Relaxed structures: Ir3Mg on amorphous Al2O3

The learned potential PET-MAD made the oxide and the electrode by melting and quenching. DFT then relaxed the atoms toward forces of 0.1 eV/Å.

A periodic stack of oxide and electrode (Al58Ir56Mg18O87), relaxed in r2SCAN:
219
Lattice="10.5 0 0 0 10.5 0 0 0 26.7718" pbc="T T T"
Al 7.262 4.432 0.031
O 10.237 10.203 0.12
O 4.533 10.302 0.053
O 7.757 8.558 0.324
Al 10.148 3.399 0.561
O 7.175 5.998 0.868
Al 0.183 6.436 0.973
O 9.243 1.962 1.197
O 1.881 6.41 1.222
O 1.466 3.303 1.306
O 6.701 3.509 1.415
O 4.184 4.724 1.367
O 4.581 1.785 1.478
Al 7.442 1.871 1.473
O 2.489 9.446 1.495
O 9.983 4.926 1.574
O 6.795 0.245 1.709
Al 10.039 0.446 1.726
Al 5.046 10.443 1.787
O 0.053 7.949 1.952
Al 7.384 9.079 2.003
Al 5.074 3.338 2.106
O 5.634 8.634 2.13
Al 2.924 5.537 2.316
O 1.006 1.053 2.387
Al 1.851 8.076 2.389
Al 7.213 6.034 2.646
O 8.93 9.915 2.784
O 7.965 7.593 2.938
Al 1.528 2.782 3.05
Al 2.404 0.157 3.079
O 3.231 7.142 3.076
O 7.739 2.001 3.311
Al 9.765 4.755 3.351
Al 4.845 7.734 3.397
O 4.166 10.402 3.354
O 8.03 4.713 3.479
O 5.71 6.17 3.544
Al 9.599 7.92 3.469
O 2.411 4.44 3.634
O 5.457 3.499 3.817
O 1.535 9.282 3.841
O 0.018 3.273 3.933
O 10.359 6.276 3.897
O 2.504 1.721 4.098
Al 8.132 0.516 4.199
Al 7.304 3.336 4.45
Al 5.306 4.946 4.819
O 6.643 0.03 4.864
O 9.787 0.525 4.929
O 4.878 8.465 4.987
Al 4.949 10.257 4.993
O 9.945 8.315 5.173
Al 0.493 9.701 5.248
Al 10.057 2.247 5.367
Al 2.511 4.862 5.45
O 3.993 5.842 5.526
O 8.394 2.634 5.697
Al 10.268 6.603 5.735
Al 2.625 1.809 5.864
O 6.569 4.388 5.87
O 8.761 5.92 6.016
O 3.766 0.41 6.203
O 1.358 5.964 6.166
O 3.169 3.442 6.31
Al 4.567 7.364 6.305
O 0.927 2.022 6.372
O 1.368 9.967 6.694
Al 7.384 5.664 6.988
O 6.002 6.815 7.087
O 3.337 8.084 7.261
Mg 7.492 2.759 7.485
Al 2.927 9.799 7.623
Mg 0.231 0.69 7.852
Mg 1.952 6.827 7.967
Mg 3.484 3.43 8.347
Ir 9.891 6.363 8.904
Ir 7.932 0.5 8.952
Mg 5.585 6.642 9.008
Ir 9.295 8.966 9.052
Ir 9.744 2.954 9.245
Ir 7.85 4.852 9.231
Ir 5.644 1.582 9.406
Ir 1.225 4.501 9.589
Ir 3.585 0.282 9.943
Ir 1.479 1.896 9.863
Ir 5.598 4.071 9.945
Ir 1.323 9.576 9.928
Mg 6.173 9.479 10.345
Ir 3.521 8.198 10.429
Ir 3.54 5.463 10.514
Ir 7.995 7.163 10.459
Ir 7.655 2.553 10.558
Ir 1.279 6.92 10.558
Ir 9.795 0.707 10.688
Ir 3.533 2.804 11.068
Mg 9.63 4.927 11.251
Ir 9.927 8.556 11.457
Ir 5.681 6.808 11.592
Ir 4.934 1.007 12.268
Ir 1.855 1.171 12.307
Mg 1.664 4.308 12.357
Ir 7.535 1.008 12.633
Ir 5.097 4.404 12.563
Ir 7.448 8.769 12.574
Ir 3.108 6.737 12.703
Ir 4.55 8.988 12.656
Ir 9.901 2.234 12.823
Ir 1.881 9.02 12.753
Ir 7.73 3.673 12.941
Ir 7.975 6.205 12.905
Ir 0.404 6.847 13.101
Ir 9.64 10.183 13.259
Ir 3.374 2.776 13.725
Ir 9.964 4.547 13.924
Ir 5.971 2.461 14.245
Mg 5.906 7.242 14.161
Ir 3.327 0.226 14.332
Ir 6.039 10.236 14.399
Ir 0.795 0.999 14.717
Ir 3.26 5.335 14.705
Ir 0.492 8.815 14.984
Mg 8.615 1.861 15.106
Ir 7.034 4.996 15.194
Ir 8.97 6.788 15.163
Mg 3.186 8.077 15.223
Ir 8.302 9.097 15.278
Ir 1.526 3.523 15.359
Ir 0.91 6.103 15.579
Ir 4.298 3.414 16.1
Ir 5.004 6.168 16.327
Ir 5.802 8.5 16.439
Ir 4.789 0.492 16.562
Mg 9.421 4.507 16.634
Ir 2.129 10.252 16.631
Ir 6.534 2.461 16.732
Ir 9.928 10.346 16.892
Ir 7.364 0.164 16.987
Ir 0.828 2.035 17.197
Mg 2.55 5.079 17.437
Mg 0.437 7.922 17.428
Ir 8.865 2.229 17.834
Mg 3.255 1.943 18.05
Mg 6.371 4.74 17.986
Mg 3.764 8.801 18.092
Al 0.573 3.449 19.101
O 1.895 4.671 19.293
Mg 10.455 10.382 19.464
Al 8.319 3.586 19.76
O 6.946 4.753 19.92
O 4.04 8.533 19.97
O 7.067 9.914 20.483
O 10.105 3.591 20.608
O 6.623 7.433 20.583
O 9.812 8.64 20.566
Al 5.599 8.932 20.569
Al 2.499 5.532 20.665
O 1.941 7.214 20.841
Al 8.104 8.453 20.89
O 7.971 2.396 21.001
Al 6.004 5.783 20.983
O 0.465 0.939 21.065
O 4.234 5.534 21.111
Al 7.186 0.927 21.422
O 9.87 6.007 21.463
Al 0.296 7.438 21.491
Al 9.656 2.004 21.641
Al 3.316 8.242 21.625
O 1.913 4.845 22.237
O 4.912 9.191 22.171
O 8.711 0.509 22.311
Al 1.614 0.637 22.349
O 5.715 1.158 22.298
Al 0.069 4.643 22.328
O 2.181 9.434 22.298
O 2.834 1.797 22.395
O 7.911 8.381 22.673
O 6.414 5.783 22.798
Al 4.366 2.043 23.042
O 10.226 2.966 23.004
Al 3.449 5.259 23.091
O 3.51 7.125 23.076
O 4.679 3.795 23.247
O 0.442 7.616 23.327
Al 6.78 7.36 23.573
Al 8.553 9.834 23.575
Al 5.447 10.103 23.629
Al 6.273 4.307 23.844
Al 1.488 8.931 23.865
O 0.867 0.123 23.988
O 7.557 3.127 23.97
O 9.889 5.156 24.032
O 7.071 10.469 24.283
O 5.538 8.333 24.433
O 4.612 0.997 24.52
Al 9.647 6.87 24.487
Al 9.44 3.421 24.552
O 9.39 8.88 24.737
Al 7.474 1.576 24.892
O 3.392 5.569 24.898
Al 3.965 7.375 24.854
O 9.195 1.455 24.99
O 7.727 6.809 24.962
O 2.644 8.667 25.251
Al 0.299 0.912 25.501
O 6 4.585 25.587
O 0.559 2.852 25.792
O 3.771 3.098 26.108
O 8.82 3.947 26.224
O 10.139 7.088 26.24
O 2.017 0.878 26.278
Al 4.833 1.541 26.294
Al 4.354 4.958 26.262
O 6.619 1.813 26.38
O 4.92 6.839 26.357
Al 6.675 7.251 26.417
Al 9.389 8.727 26.45
Al 2.165 2.618 26.586
Al 2.863 9.854 26.601

A periodic stack of oxide and electrode (Al58Ir56Mg18O87), relaxed in r2SCAN:
219
Lattice="10.5 0 0 0 10.5 0 0 0 27.3415" pbc="T T T"
Al 2.87 5.911 0.07
O 6.218 3.299 0.212
Al 0.362 0.476 0.326
O 9.002 4.522 0.299
O 3.499 4.136 0.418
O 6.272 5.77 0.37
Al 5.806 1.62 0.493
O 4.029 1.313 0.585
O 1.729 9.814 0.715
O 1.141 5.919 0.826
Al 3.582 10.066 0.772
Al 2.853 2.593 0.916
Al 1.091 7.862 0.909
Al 7.32 4.489 1.011
Al 5.706 7.446 0.98
O 9.773 8.14 1.051
Al 10.185 5.218 1.45
O 4.007 6.706 1.366
O 5.026 9.356 1.549
O 10.226 1.103 1.858
O 6.218 1.325 2.166
O 6.725 7.382 2.402
O 8.117 9.666 2.417
O 9.089 6.168 2.46
O 2.342 2.362 2.616
O 0.24 4.077 2.648
O 1.829 7.762 2.573
Al 8.493 7.904 2.609
O 7.476 4.042 2.712
Al 6.337 10.07 2.736
Al 0.553 2.364 2.832
Al 3.244 6.591 2.989
Al 9.247 0.367 3.28
Al 6.667 2.608 3.482
O 2.683 5.006 3.549
Al 8.176 5.441 3.845
O 7.79 1.195 3.99
Al 1.056 8.376 4.023
O 4.956 2.993 4.097
Al 3.106 3.212 4.098
Al 6.102 7.51 4.114
O 10.311 1.661 4.238
Al 0.877 4.97 4.202
O 5.995 9.253 4.212
O 10.189 9.516 4.189
O 4.226 7.259 4.352
O 8.193 7.439 4.421
O 6.463 5.731 4.579
O 9.604 4.922 4.848
O 0.977 6.747 4.835
O 2.288 9.268 4.89
O 1.497 3.491 5.055
O 7.234 3.191 5.325
O 3.372 1.787 5.506
Al 7.677 1.471 5.737
Al 3.487 8.187 5.699
Al 0.456 2.229 5.794
Al 2.773 0.199 5.941
Al 5.015 2.386 5.874
Al 6.543 4.719 6.016
Al 10.185 9.938 6.045
Al 8.258 7.532 6.199
O 1.064 0.59 6.333
O 6.054 0.992 6.264
O 8.886 0.484 6.482
O 4.143 9.642 6.471
Al 9.448 4.692 6.618
Al 0.821 7.007 6.64
O 9.949 8.222 6.552
O 7.933 5.703 6.74
O 5.229 3.89 6.826
O 9.763 2.985 6.853
O 6.931 8.418 6.924
O 2.469 7.483 6.976
Al 5.783 9.934 7.303
O 0.097 5.684 7.5
Mg 9.228 1.574 8.267
Mg 5.353 3.905 8.833
Mg 6.914 7.665 8.824
Mg 3.014 7.865 8.881
Ir 6.736 1.222 9.48
Mg 10.434 5.73 9.561
Ir 5.081 9.599 9.664
Ir 1.518 1.943 9.87
Ir 0.071 10.374 9.931
Ir 4.836 6.261 10.146
Ir 4.34 1.572 10.153
Ir 2.617 10.239 10.175
Ir 7.303 5.575 10.649
Ir 9.573 2.114 10.806
Ir 9.001 7.82 10.844
Ir 7.123 3.147 10.919
Ir 3.646 3.959 10.867
Ir 2.328 6.119 10.934
Ir 7.875 10.105 10.852
Ir 1.023 8.325 11.113
Ir 0.962 3.878 11.42
Ir 6.437 8.071 11.385
Ir 3.758 8.214 11.591
Ir 10.438 6.131 12.263
Ir 2.673 2.094 12.384
Ir 9.897 10.166 12.432
Mg 5.184 10.467 12.42
Ir 5.254 2.566 12.553
Ir 8.933 4.034 12.553
Mg 5.301 5.488 12.616
Ir 2.153 10.013 12.768
Ir 7.999 1.501 12.868
Ir 7.964 6.596 12.94
Ir 2.738 4.671 13.206
Ir 0.125 2.009 13.33
Ir 2.029 7.249 13.294
Ir 7.561 9.298 13.579
Ir 5.291 8.008 13.707
Mg 10.091 8.246 14.307
Mg 7.051 4.165 14.397
Ir 3.687 1.137 14.495
Ir 1.037 3.923 14.738
Ir 9.597 5.537 14.687
Ir 4.512 3.664 14.87
Ir 9.206 0.243 14.954
Mg 6.334 1.053 14.98
Ir 3.84 6.337 14.973
Ir 3.136 8.906 15.044
Ir 1.26 0.289 15.059
Ir 7.388 6.99 15.367
Mg 9.23 2.774 15.68
Ir 1.44 6.758 15.793
Ir 5.283 8.227 16.317
Ir 7.499 9.394 16.423
Ir 1.636 2.487 16.647
Ir 2.814 4.78 16.723
Ir 6.607 3.016 16.788
Ir 9.576 7.1 16.833
Ir 2.908 0.191 17.011
Ir 0.172 4.749 17.03
Ir 8.011 4.997 16.972
Mg 5.364 5.469 16.97
Ir 0.876 8.915 16.96
Ir 4.123 2.427 17.129
Ir 5.423 0.091 17.388
Ir 0.032 0.768 17.362
Ir 7.956 1.115 17.692
Mg 3.194 8.013 17.952
Ir 9.183 9.211 18.244
Mg 7.247 7.317 18.359
Mg 9.364 3.13 18.689
Mg 1.778 3.686 18.985
Mg 5.803 2.244 19.076
Al 10.274 0.601 19.785
Mg 7.399 10.381 19.928
O 3.445 8.191 19.98
O 6.525 6.991 20.244
O 0.163 2.402 20.278
O 1.816 4.913 20.544
O 0.608 9.552 20.46
O 5.921 2.975 20.842
Al 4.863 7.465 20.755
Al 2.12 8.851 20.95
O 4.431 5.696 21.11
O 9.541 6.903 21.113
O 9.061 0.248 21.161
Al 0.531 5.953 21.154
Al 9.584 8.929 21.357
Al 5.73 4.581 21.499
Al 7.785 6.803 21.472
Al 3.074 4.637 21.783
O 1.631 7.288 21.767
O 6.776 0.443 21.9
Al 0.555 2.878 21.917
O 5.167 8.676 22.047
O 2.322 2.981 22.185
O 7.933 8.388 22.24
Al 5.907 1.934 22.306
O 0.066 4.598 22.416
O 7.099 5.339 22.385
O 2.475 9.945 22.378
Al 8.555 1.121 22.698
O 4.666 3.787 22.821
O 10.337 1.581 22.957
O 10.346 9.218 22.994
Al 6.785 9.489 22.987
O 4.516 1.047 23.055
O 7.404 2.628 23.135
Al 4.125 9.613 23.162
Al 1.021 0.05 23.449
O 2.924 5.489 23.377
Al 2.186 7.049 23.411
Al 3.285 2.21 23.457
Al 7.282 4.267 23.894
O 8.075 0.077 24.102
Al 10.439 5.125 24.085
O 3.221 8.25 24.15
O 0.613 6.753 24.216
O 1.971 1.309 24.34
O 5.626 9.46 24.339
Al 4.164 4.716 24.445
Al 10.28 8.345 24.524
O 8.777 4.828 24.668
O 3.3 3.228 24.965
O 5.902 4.465 25.022
O 1.061 9.502 25.099
O 0.54 3.964 25.354
Al 1.718 2.62 25.521
O 9.021 7.925 25.559
Al 8.174 0.742 25.75
Al 2.573 8.793 25.705
O 8.748 2.308 25.886
O 3.966 5.709 25.966
Al 9.358 3.837 26.052
Al 5.744 9.536 26.073
O 6.519 0.596 26.54
O 3.993 9.547 26.45
Al 5.212 4.641 26.787
O 2.155 7.544 26.826
O 9.325 10.355 26.849
O 6.771 8.438 27.082
Al 8.656 8.65 27.052
O 1.435 1.988 27.183

A periodic stack of oxide and electrode (Al58Ir56Mg18O87), relaxed in r2SCAN:
219
Lattice="10.5 0 0 0 10.5 0 0 0 27.3796" pbc="T T T"
O 6.586 3.647 0.149
O 10 7.035 0.103
O 5.709 10.06 0.102
Al 5.562 8.341 0.238
Al 4.887 3.742 0.314
O 0.172 1.341 0.557
Al 2.195 5.056 0.686
O 7.302 7.905 0.689
Al 0.355 3.119 0.767
Al 5.534 1.011 0.962
O 0.349 9.193 1.116
O 4.12 8.115 1.189
Al 7.667 3.237 1.423
O 1.986 3.398 1.509
O 7.202 1.463 1.678
O 9.425 3.601 1.733
O 1.459 6.192 1.819
Al 0.137 7.465 1.822
Al 0.62 0.242 1.929
O 4.561 3.83 2.094
O 4.527 1.205 2.435
Al 7.497 7.48 2.417
O 9.056 6.637 2.54
Al 3.191 2.588 2.562
O 5.917 6.71 2.607
O 2.101 0.763 2.698
O 7.319 4.424 2.694
Al 4.353 7.582 2.805
Al 7.932 0.343 2.864
O 9.716 0.303 2.985
Al 5.633 4.968 2.958
O 7.397 9.138 3.149
Al 9.087 4.871 3.194
Al 3.588 0.077 3.416
O 3.546 6.188 3.48
Al 1.751 6.16 3.599
O 0.801 7.769 3.654
O 4.158 8.977 3.923
O 0.256 5.035 3.961
O 2.771 3.11 4.257
O 7.854 1.002 4.494
O 5.515 4.913 4.677
Al 9.768 0.447 4.787
O 7.467 7.053 4.936
O 3.664 0.804 5.001
O 10.331 2.102 4.994
O 8.463 4.39 5.024
Al 7.503 8.769 4.964
Al 0.189 8.447 5.198
Al 1.314 2.991 5.348
O 9.138 9.322 5.271
Al 7.033 5.444 5.449
Al 3.961 5.691 5.435
O 2.138 5.768 5.383
O 0.932 10.11 5.385
Al 3.915 2.523 5.661
Al 0.44 5.534 5.703
Al 4.612 8.886 5.813
O 6.256 9.774 5.8
Al 6.874 1.06 5.983
Al 9.194 3.084 6.033
O 4.675 7.183 5.999
Al 2.363 0.291 6.182
O 5.605 2.261 6.265
O 10.433 7.075 6.282
O 0.254 3.984 6.488
O 3.97 4.155 6.536
O 2.282 2.072 6.586
O 8.297 1.783 6.885
O 3.413 9.615 6.9
O 6.686 5.077 7.113
Al 5.498 3.793 7.513
Mg 10.376 7.047 8.242
Mg 6.805 6.66 8.345
Mg 2.398 3.156 8.472
Mg 8.687 0.965 8.807
Mg 3.424 9.703 8.872
Ir 8.608 8.47 9.519
Ir 6.294 9.331 9.538
Ir 0.424 9.426 9.503
Ir 1.232 1.15 9.849
Ir 4.998 3.045 9.764
Ir 2.143 7.469 9.751
Ir 4.629 7.499 9.947
Ir 3.42 5.154 10.003
Ir 0.659 5.287 10.128
Ir 10.195 2.986 10.155
Ir 7.594 3.163 10.288
Ir 6.017 5.228 10.401
Ir 8.632 5.733 10.455
Ir 6.311 0.933 10.624
Ir 3.579 1.214 10.684
Ir 10.461 7.592 11.197
Ir 7.04 7.673 11.399
Mg 1.946 9.61 11.715
Mg 1.9 3.175 11.855
Ir 2.18 6.148 11.975
Ir 4.903 9.38 11.974
Mg 8.814 1.558 12.131
Ir 4.769 6.553 12.312
Mg 5.717 3.006 12.374
Ir 9.501 4.097 12.36
Ir 7.351 5.436 12.669
Ir 7.497 9.848 12.743
Ir 3.676 0.936 13.213
Ir 10.027 9.89 13.227
Ir 8.823 7.59 13.381
Ir 0.934 7.618 13.658
Ir 0.84 5.013 13.921
Ir 1.299 0.962 14.047
Mg 6.177 7.735 14.231
Mg 3.257 8.851 14.198
Ir 7.717 3.357 14.283
Ir 5.456 4.847 14.349
Ir 3.232 6.006 14.263
Ir 5.71 10.367 14.419
Ir 10.262 2.768 14.573
Ir 8.306 0.757 14.875
Ir 5.253 2.332 14.935
Mg 2.739 3.401 14.967
Ir 7.728 5.824 15.16
Ir 10.012 6.68 15.593
Mg 0.062 9.404 15.675
Ir 3.323 0.799 15.849
Ir 2.135 7.056 16.247
Ir 4.583 8.34 16.427
Ir 0.414 4.405 16.533
Ir 6.94 9.415 16.537
Ir 4.442 5.696 16.603
Ir 8.901 2.759 16.741
Ir 6.55 4.037 16.74
Ir 6.662 1.493 16.966
Mg 1.019 1.569 17.052
Ir 4.166 2.87 17.202
Ir 2.424 9.459 17.211
Ir 6.568 6.961 17.25
Ir 8.957 0.228 17.473
Ir 8.946 8.137 17.513
Ir 8.685 5.394 17.566
Ir 2.519 4.572 17.739
Ir 0.513 6.725 18.14
Mg 4.728 0.079 18.151
Ir 0.431 9.365 18.438
Mg 3.386 7.102 18.639
Mg 9.951 3.557 19.125
Mg 6.966 8.65 19.321
O 5.305 9.864 20.143
Al 1.21 5.884 20.248
O 8.733 2.586 20.363
O 3.86 7.321 20.499
O 0.442 4.373 20.65
O 5.744 2.412 20.81
Al 7.314 3.394 20.801
O 7.362 5.217 20.901
O 10.45 7.104 20.908
Al 0.713 8.845 20.947
O 0.684 1.733 20.987
Al 8.69 6.506 20.988
O 7.799 8.066 21.096
Al 4.058 8.949 21.119
O 2.47 9.752 21.081
Al 6 0.656 21.169
Al 9.457 1.325 21.378
O 2.972 2.424 21.407
O 9.959 10.055 21.364
O 7.671 0.435 21.556
Al 1.338 3.268 21.57
Al 2.049 0.834 21.663
Al 4.48 3.189 21.828
O 4.729 4.982 21.944
O 1.974 6.039 22.005
Al 8.452 9.413 22.007
Al 3.69 6.497 22.101
Al 6.455 5.129 22.453
O 5.096 0.295 22.652
O 7.07 3.458 22.658
O 9.193 6.101 22.684
O 4.301 8.162 22.757
Al 0.437 6.678 22.892
O 0.778 8.419 22.851
O 9.579 2.055 23.072
O 1.461 0.535 23.313
O 1.462 3.432 23.329
O 4.453 2.877 23.628
O 8.898 9.558 23.721
O 6.715 6.126 23.773
Al 8.175 2.748 23.903
Al 5.351 1.394 24.034
Al 0.262 9.738 23.983
Al 0.722 1.962 24.168
Al 4.572 9.281 24.185
Al 2.943 3.702 24.349
Al 8.801 5.734 24.382
O 7.102 1.334 24.544
O 3.417 5.383 24.5
O 0.127 6.131 24.631
O 6.356 9.036 24.657
O 8.628 4.086 24.867
O 4.299 0.396 25.018
Al 6.566 7.288 25.011
Al 7.803 10.171 24.987
O 10.356 0.857 25.221
O 3.538 8.293 25.262
O 2.287 2.413 25.415
O 8.223 7.068 25.514
O 0.612 8.961 25.577
Al 3.724 6.426 25.894
Al 3.233 1.145 26.234
Al 0.491 6.15 26.321
O 5.416 7.028 26.31
Al 2.192 8.686 26.312
O 8.724 9.742 26.487
O 2.1 6.865 26.68
Al 0.08 10.398 26.695
Al 8.661 8.012 26.936
O 2.216 10.375 26.879
O 0.758 4.537 27.059
O 3.748 4.987 27.176
O 4.402 2.046 27.296

A periodic stack of oxide and electrode (Al58Ir56Mg18O87), relaxed in r2SCAN:
219
Lattice="10.5 0 0 0 10.5 0 0 0 27.6354" pbc="T T T"
O 7.741 9.814 0.088
Al 3.507 1.443 0.179
O 4.422 2.988 0.169
Al 1.858 5.591 0.42
O 5.461 7.715 0.44
O 4.815 0.121 0.495
Al 9.065 5.485 0.545
Al 6.083 3.412 0.743
O 8.39 3.804 0.744
Al 4.186 8.982 0.656
Al 9.515 9.786 0.848
O 6.93 1.877 0.907
Al 6.512 0.194 1.002
O 0.219 5.201 1.04
O 0.934 9.65 1.042
O 9.678 1.038 1.062
O 2.036 7.215 1.14
O 8.03 6.649 1.151
Al 1.05 0.895 1.486
O 5.645 5.011 1.606
Al 6.438 6.73 1.705
Al 8.67 2.319 1.839
O 2.479 4.608 1.869
O 2.843 1.446 1.978
O 3.717 9.035 2.372
O 9.098 9.158 2.418
Al 0.82 4.348 2.546
Al 4.097 4.882 2.513
O 10.435 2.826 2.597
O 6.412 9.935 2.639
Al 2.634 7.67 2.749
O 3.972 6.516 3.171
O 0.696 0.302 3.291
O 7.709 2.249 3.287
O 6.56 7.479 3.358
Al 3.479 2.099 3.499
Al 7.728 9.046 3.616
Al 10.484 9.172 3.564
Al 4.845 9.772 3.581
O 4.429 3.644 3.715
O 1.38 8.08 3.911
O 4.81 1.003 4.006
Al 0.492 1.868 4.03
O 0.747 5.049 4.11
O 2.026 2.705 4.318
Al 6.615 1.553 4.412
Al 5.159 7.049 4.45
O 9.149 8.611 4.688
O 4.692 8.659 4.948
O 7.471 0.061 4.99
O 8.487 5.289 5.161
O 10.011 1.584 5.363
O 5.664 5.645 5.402
Al 4.992 3.955 5.49
Al 2.091 4.339 5.495
Al 10.134 5.289 5.478
O 2.65 6.047 5.592
Al 1.66 7.464 5.696
O 6.212 2.673 5.768
Al 8.826 0.493 6.096
O 0.049 6.89 6.177
O 3.505 3.564 6.31
Al 7.288 5.77 6.274
O 0.511 3.984 6.392
Al 9.252 8.076 6.402
O 2.013 8.927 6.606
O 7.709 7.388 6.944
O 9.775 9.714 6.906
Al 10.396 2.411 7.029
O 8.605 1.913 7.196
O 1.267 1.296 7.274
Mg 3.858 8.859 7.426
Al 7.05 2.771 7.459
O 7.082 4.551 7.483
Al 1.021 10.041 7.727
Mg 2.899 2.377 7.828
Mg 7.188 8.074 8.866
Mg 7.434 4.864 9.367
Ir 5.292 10.271 9.545
Ir 6.198 2.057 9.604
Ir 1.999 6.795 9.681
Ir 10.321 4.636 9.827
Ir 4.511 7.724 9.768
Ir 2.711 9.565 9.832
Ir 2.411 4.192 9.92
Ir 10.111 7.467 9.933
Ir 7.94 0.105 10.111
Ir 0.162 9.973 10.139
Ir 3.458 1.646 10.249
Ir 8.684 2.628 10.191
Ir 0.793 2.23 10.26
Ir 4.884 3.993 10.586
Ir 6.191 6.222 11.252
Ir 6.518 8.793 11.389
Ir 8.815 5.989 11.545
Ir 3.568 6.085 11.523
Ir 0.98 5.791 11.858
Ir 1.329 8.367 11.887
Ir 1.77 0.441 12.007
Ir 9.694 0.968 11.975
Ir 7.306 3.864 12.025
Ir 9.028 8.883 11.992
Ir 4.38 10.178 12.015
Ir 5.349 2.165 12.327
Mg 2.5 3.584 12.409
Ir 9.942 3.558 12.369
Ir 7.192 0.53 12.632
Ir 5.05 4.714 13.125
Ir 4.825 7.701 13.149
Ir 7.378 7.275 13.396
Ir 10.087 7.089 13.641
Ir 3.443 1.404 13.721
Ir 2.873 9.345 13.936
Mg 2.521 6.517 13.964
Ir 8.545 4.978 14.081
Mg 0.226 9.686 14.144
Ir 1.01 2.174 14.199
Ir 9.004 1.27 14.363
Mg 6.612 2.683 14.644
Ir 0.662 4.74 14.591
Ir 7.987 9.435 14.704
Mg 5.471 10.265 14.779
Ir 3.231 3.782 14.984
Ir 5.037 5.676 15.417
Ir 4.185 8.035 15.684
Ir 8.438 7.059 15.778
Ir 9.305 3.154 15.993
Ir 0.6 7.291 15.955
Mg 3.165 1.441 16.273
Ir 7.298 4.712 16.325
Ir 0.413 0.889 16.427
Ir 1.902 9.397 16.489
Ir 2.591 5.848 16.583
Ir 7.979 0.759 16.66
Ir 1.31 3.397 16.794
Ir 5.184 3.458 16.837
Ir 6.665 8.669 16.936
Mg 9.525 9.164 17.112
Ir 5.649 1.13 17.258
Mg 10.019 5.365 17.363
Ir 4.232 9.644 17.698
Ir 4.593 7.015 17.962
Mg 9.702 2.023 18.329
Mg 7.209 6.409 18.318
Mg 3.338 4.319 18.521
Mg 2.084 7.757 18.587
Mg 2.185 0.635 18.777
Mg 7.063 10.332 19.07
O 9.049 5.681 19.3
O 9.953 2.57 20.197
O 0.612 7.989 20.177
Al 9.59 4.282 20.323
O 3.775 3.943 20.416
Al 9.803 6.848 20.397
O 2.411 1.085 20.775
O 8.214 0.42 20.914
O 0.232 5.398 21.122
O 8.475 7.785 21.185
Al 2.928 2.699 21.295
O 6.291 5.954 21.261
Al 8.829 2.009 21.444
Al 4.704 5.112 21.353
O 8.25 3.775 21.473
Al 1.024 8.518 21.79
Al 8.624 9.475 21.816
O 2.684 9.037 21.866
O 3.392 6.173 21.972
Al 3.312 0.214 22.097
Al 1.701 5.507 22.2
Al 6.919 7.4 22.261
Al 7.116 4.753 22.365
O 3.94 1.872 22.523
O 2.005 3.728 22.455
O 5.568 3.961 22.627
O 10.26 9.516 22.578
Al 3.594 7.773 22.823
O 5.322 8.001 22.801
O 1.094 7.092 22.855
O 7.38 9.139 23.001
O 9.265 1.947 23.198
O 7.596 6.113 23.421
Al 5.181 2.494 23.62
O 4.096 10.135 23.604
Al 5.794 9.558 23.768
O 6.399 1.2 24.03
Al 2.464 3.647 24.199
O 10.038 5.023 24.235
Al 10.014 3.234 24.329
O 2.178 5.391 24.331
Al 10.237 9.396 24.385
Al 8.111 1.266 24.472
O 3.112 7.889 24.537
Al 0.665 6.452 24.558
O 9.808 7.651 24.661
O 4.104 3.364 24.837
O 1.154 2.62 24.853
Al 8.562 6.328 24.907
O 1.151 10.122 25.096
O 8.77 10.2 25.068
Al 3.545 9.57 25.33
O 8.766 2.603 25.516
O 5.368 9.063 25.484
Al 3.05 6.431 25.609
Al 1.647 1.148 25.834
O 4.835 6.104 25.779
O 7.473 7.515 25.819
O 3.38 0.791 25.979
O 1.335 6.848 26.294
Al 5.777 7.506 26.266
Al 8.368 8.938 26.337
Al 4.557 4.256 26.376
O 8.807 5.329 26.403
Al 8.046 3.751 26.599
O 6.336 3.988 26.665
O 2.97 5.021 26.836
O 3.018 8.818 26.975
O 9.923 8.636 27.123
O 1.631 1.587 27.529
Al 1.268 8.363 27.458
